Relaxed structures: C2/m Nb2Se(100) on Fmmm Rb2P3(001)

4 cells of Nb2Se(100) on 3 of Rb2P3(001), with [011] along [010]; the film is strained by +4.6% and −3.5% in the plane and −0.1% along its normal. The learned potential PET-MAD placed the film on the substrate, for up to three pairs of terminations. DFT then relaxed up to 6 Å on each side of the interface, with the rest of the substrate held and the rest of the film rigid, and the same atoms of each slab alone.

The interface (64 Nb, 72 P, 48 Rb and 32 Se atoms), relaxed in r2SCAN+rVV10:
216
Lattice="7.0055 6.5465 0 -12.6792 6.5465 0 0 0 57.6" pbc="T T F"
Rb -9.4 6.572 7.098
Rb -2.839 6.572 7.098
Rb 3.723 6.571 7.098
P 0.003 0.009 8.367
P -6.115 6.556 8.367
P 0.447 6.555 8.367
P -1.283 1.33 9.462
P -4.833 5.229 9.456
P 1.728 5.229 9.456
P -7.401 7.877 9.462
P -0.839 7.877 9.462
P -4.389 11.775 9.456
Rb 1.939 1.895 10.531
Rb -8.053 4.661 10.527
Rb -1.491 4.661 10.527
Rb -4.179 8.442 10.531
Rb 2.383 8.442 10.531
Rb -7.609 11.208 10.527
P -1.292 1.335 11.609
P -4.825 5.218 11.603
P 1.737 5.218 11.603
P -7.41 7.881 11.609
P -0.848 7.881 11.609
P -4.381 11.765 11.603
P 0 0 12.704
P -6.118 6.546 12.704
P 0.444 6.546 12.704
Rb -6.34 3.273 14.185
Rb 0.222 3.273 14.185
Rb -9.398 6.546 14.185
Rb -2.837 6.546 14.185
Rb 3.725 6.546 14.185
Rb -5.896 9.82 14.185
P -3.059 3.273 15.666
P 3.503 3.273 15.666
P -2.615 9.82 15.666
P -1.793 1.919 16.754
P -4.325 4.628 16.754
P 2.237 4.628 16.754
P -7.911 8.465 16.754
P -1.349 8.465 16.754
P -3.881 11.175 16.754
Rb 1.531 1.43 17.828
Rb -7.648 5.116 17.828
Rb -1.087 5.116 17.828
Rb 5.475 5.116 17.828
Rb -4.587 7.977 17.828
Rb 1.975 7.977 17.828
P -1.793 1.919 18.901
P -4.325 4.628 18.901
P 2.237 4.628 18.901
P -7.911 8.465 18.901
P -1.349 8.465 18.901
P -3.881 11.175 18.901
P -3.059 3.273 19.989
P 3.503 3.273 19.989
P -2.615 9.82 19.989
Rb -6.34 3.273 21.47
Rb 0.222 3.273 21.47
Rb -9.398 6.546 21.47
Rb -2.837 6.546 21.47
Rb 3.725 6.546 21.47
Rb -5.896 9.82 21.47
P 0 0 22.951
P -6.118 6.546 22.951
P 0.444 6.546 22.951
P -1.266 1.355 24.039
P -4.852 5.192 24.039
P 1.71 5.192 24.039
P -7.384 7.901 24.039
P -0.822 7.901 24.039
P -4.408 11.738 24.039
Rb 1.972 1.843 25.113
Rb -8.09 4.704 25.113
Rb -1.528 4.704 25.113
Rb 5.033 4.703 25.113
Rb -4.145 8.389 25.113
Rb 2.416 8.389 25.113
P -1.266 1.355 26.186
P -4.852 5.192 26.186
P 1.71 5.192 26.186
P -7.384 7.901 26.186
P -0.822 7.901 26.186
P -4.408 11.738 26.186
P 0 0 27.274
P -6.118 6.546 27.274
P 0.444 6.546 27.274
Rb -6.34 3.273 28.755
Rb 0.222 3.273 28.755
Rb -9.398 6.546 28.755
Rb -2.837 6.546 28.755
Rb 3.725 6.546 28.755
Rb -5.896 9.82 28.755
P -3.059 3.273 30.236
P 3.503 3.273 30.236
P -2.615 9.82 30.236
P 2.22 4.63 31.335
P -1.307 8.479 31.32
P -3.908 11.164 31.326
P -1.768 1.951 31.381
P -4.35 4.594 31.381
P -7.889 8.493 31.358
Rb -7.668 5.149 32.449
Rb -1.111 5.155 32.414
Rb -4.554 7.938 32.422
Rb 5.448 5.165 32.476
Rb -11.148 7.964 32.513
Rb 2.035 7.958 32.5
P -1.749 1.971 33.53
P -4.291 4.639 33.529
P 2.251 4.656 33.471
P -7.973 8.449 33.494
P -1.356 8.443 33.455
P -3.856 11.185 33.459
P -2.61 9.81 34.547
P 3.487 3.299 34.599
P -3.016 3.303 34.652
Rb -5.845 9.69 35.705
Rb 0.58 9.826 35.847
Rb 0.226 3.895 36.042
Se -0.624 1.89 38.6
Nb -3.155 2.811 38.627
Se -2.04 5.198 38.573
Se -3.437 8.474 38.59
Se -4.856 11.729 38.59
Nb -4.574 6.119 38.711
Nb 5.279 6.051 38.73
Nb -5.98 9.344 38.855
Nb -7.266 6.908 39.005
Nb 2.58 6.958 39.028
Nb -8.702 10.216 38.973
Nb -5.819 3.669 39.11
Se -8.357 4.565 39.449
Se 1.48 4.579 39.43
Se -9.771 7.848 39.437
Se 0.066 7.847 39.43
Nb -0.754 3.777 40.545
Nb -11.993 7.044 40.563
Nb -2.141 7.029 40.56
Nb -3.566 10.33 40.574
Nb -2.146 1.298 40.894
Nb -3.548 4.566 40.901
Nb -4.965 7.824 40.924
Nb -6.407 11.129 40.925
Nb -6.319 5.432 41.194
Nb 3.523 5.418 41.177
Nb -7.747 8.695 41.185
Nb 2.123 8.689 41.19
Nb 2.13 2.942 41.479
Nb -9.142 6.224 41.49
Nb 0.709 6.216 41.485
Nb -0.707 9.484 41.499
Se -0.103 2.115 42.538
Se -2.925 8.654 42.549
Se -1.511 5.382 42.551
Se -4.353 11.933 42.557
Nb -2.521 3.02 43.33
Nb -3.939 6.293 43.33
Nb 5.903 6.293 43.33
Nb -5.358 9.566 43.33
Nb -5.381 3.914 43.377
Nb -6.8 7.187 43.377
Nb 3.043 7.187 43.377
Nb -8.218 10.46 43.377
Se -7.888 4.8 43.471
Se 1.955 4.8 43.471
Se -9.306 8.073 43.471
Se 0.536 8.073 43.471
Se -1.006 3.643 45.597
Se -12.266 6.916 45.597
Se -2.424 6.916 45.597
Se -3.842 10.19 45.597
Nb -2.091 1.255 45.695
Nb -3.509 4.528 45.695
Nb -6.372 5.42 45.75
Nb 3.47 5.42 45.75
Nb -4.928 7.801 45.695
Nb -7.791 8.693 45.75
Nb 2.052 8.693 45.75
Nb -6.346 11.075 45.695
Se 2.467 3.053 46.524
Se -8.794 6.326 46.524
Se 1.049 6.326 46.524
Se -0.37 9.599 46.524
Nb 0.239 2.233 47.563
Nb -1.179 5.506 47.563
Nb -2.598 8.779 47.563
Nb -4.016 12.053 47.563
Nb -2.564 3.023 47.856
Nb -3.983 6.296 47.856
Nb 5.859 6.296 47.856
Nb -5.401 9.569 47.856
Nb -5.357 3.871 48.153
Nb -6.776 7.144 48.153
Nb 3.067 7.144 48.153
Nb -8.194 10.418 48.153
Nb -8.145 4.668 48.509
Nb 1.698 4.668 48.509
Nb -9.563 7.941 48.509
Nb 0.279 7.941 48.509
Se -0.527 3.866 49.619
Se -11.788 7.14 49.619
Se -1.946 7.14 49.619
Se -3.364 10.413 49.619
Nb -1.581 1.502 50.02
Nb -3 4.775 50.02
Nb -4.418 8.048 50.02
Nb -5.837 11.321 50.02
Nb -4.323 2.361 50.371
Nb -5.741 5.634 50.371
Nb 4.101 5.634 50.371
Nb -7.16 8.907 50.371
Se 2.996 3.252 50.484
Se -8.265 6.526 50.484
Se 1.577 6.526 50.484
Se 0.159 9.799 50.484

The strained slab of C2/m Nb2Se(100) alone (64 Nb and 32 Se atoms), relaxed in r2SCAN+rVV10:
96
Lattice="7.0055 6.5465 0 -12.6792 6.5465 0 0 0 25.6" pbc="T T F"
Se -0.6 1.923 6.863
Se -2.019 5.196 6.863
Se -3.436 8.47 6.863
Se -4.855 11.743 6.863
Nb -3.133 2.817 6.99
Nb -4.551 6.092 6.99
Nb 5.291 6.092 6.99
Nb -5.969 9.364 6.99
Nb -5.832 3.676 7.288
Nb -7.25 6.949 7.288
Nb 2.592 6.948 7.288
Nb -8.669 10.223 7.288
Se -8.344 4.585 7.708
Se 1.499 4.585 7.708
Se -9.762 7.859 7.707
Se 0.081 7.859 7.707
Nb -0.726 3.784 8.817
Nb -11.986 7.056 8.817
Nb -2.143 7.056 8.817
Nb -3.563 10.331 8.817
Nb -2.128 1.307 9.172
Nb -3.547 4.58 9.173
Nb -4.965 7.853 9.172
Nb -6.384 11.126 9.173
Nb -6.303 5.433 9.446
Nb 3.539 5.433 9.446
Nb -7.722 8.707 9.446
Nb 2.121 8.707 9.446
Nb 2.14 2.955 9.754
Nb -9.121 6.229 9.754
Nb 0.721 6.229 9.754
Nb -0.697 9.502 9.754
Se -0.085 2.122 10.806
Se -1.503 5.395 10.808
Se -2.922 8.668 10.806
Se -4.34 11.941 10.808
Nb -2.507 3.032 11.592
Nb -5.368 3.926 11.639
Nb -3.926 6.306 11.592
Nb 5.917 6.306 11.592
Nb -6.786 7.2 11.639
Nb 3.056 7.2 11.639
Nb -5.344 9.579 11.592
Nb -8.205 10.473 11.639
Se -7.874 4.812 11.733
Se 1.968 4.812 11.733
Se -9.293 8.085 11.733
Se 0.55 8.085 11.733
Se -0.992 3.656 13.859
Se -12.253 6.929 13.859
Se -2.41 6.929 13.859
Se -3.829 10.202 13.859
Nb -2.078 1.267 13.957
Nb -3.496 4.541 13.957
Nb -6.359 5.432 14.011
Nb 3.484 5.432 14.011
Nb -4.914 7.814 13.957
Nb -7.777 8.706 14.011
Nb 2.065 8.706 14.011
Nb -6.333 11.087 13.957
Se 2.48 3.065 14.786
Se -8.78 6.339 14.786
Se 1.062 6.339 14.786
Se -0.356 9.612 14.786
Nb 0.253 2.245 15.825
Nb -1.166 5.519 15.825
Nb -2.584 8.792 15.825
Nb -4.003 12.065 15.825
Nb -2.551 3.035 16.118
Nb -3.97 6.309 16.118
Nb 5.873 6.309 16.118
Nb -5.388 9.582 16.118
Nb -5.344 3.884 16.414
Nb -6.762 7.157 16.414
Nb 3.08 7.157 16.414
Nb -8.181 10.43 16.414
Nb -8.131 4.68 16.77
Nb 1.711 4.68 16.77
Nb -9.55 7.953 16.77
Nb 0.293 7.953 16.77
Se -0.514 3.879 17.881
Se -11.774 7.152 17.881
Se -1.932 7.152 17.881
Se -3.35 10.425 17.881
Nb -1.568 1.514 18.281
Nb -2.986 4.787 18.281
Nb -4.405 8.061 18.281
Nb -5.823 11.334 18.281
Nb -4.309 2.373 18.632
Nb -5.728 5.647 18.632
Nb 4.115 5.647 18.632
Nb -7.146 8.92 18.632
Se 3.009 3.265 18.745
Se -8.252 6.538 18.745
Se 1.591 6.538 18.745
Se 0.172 9.812 18.745
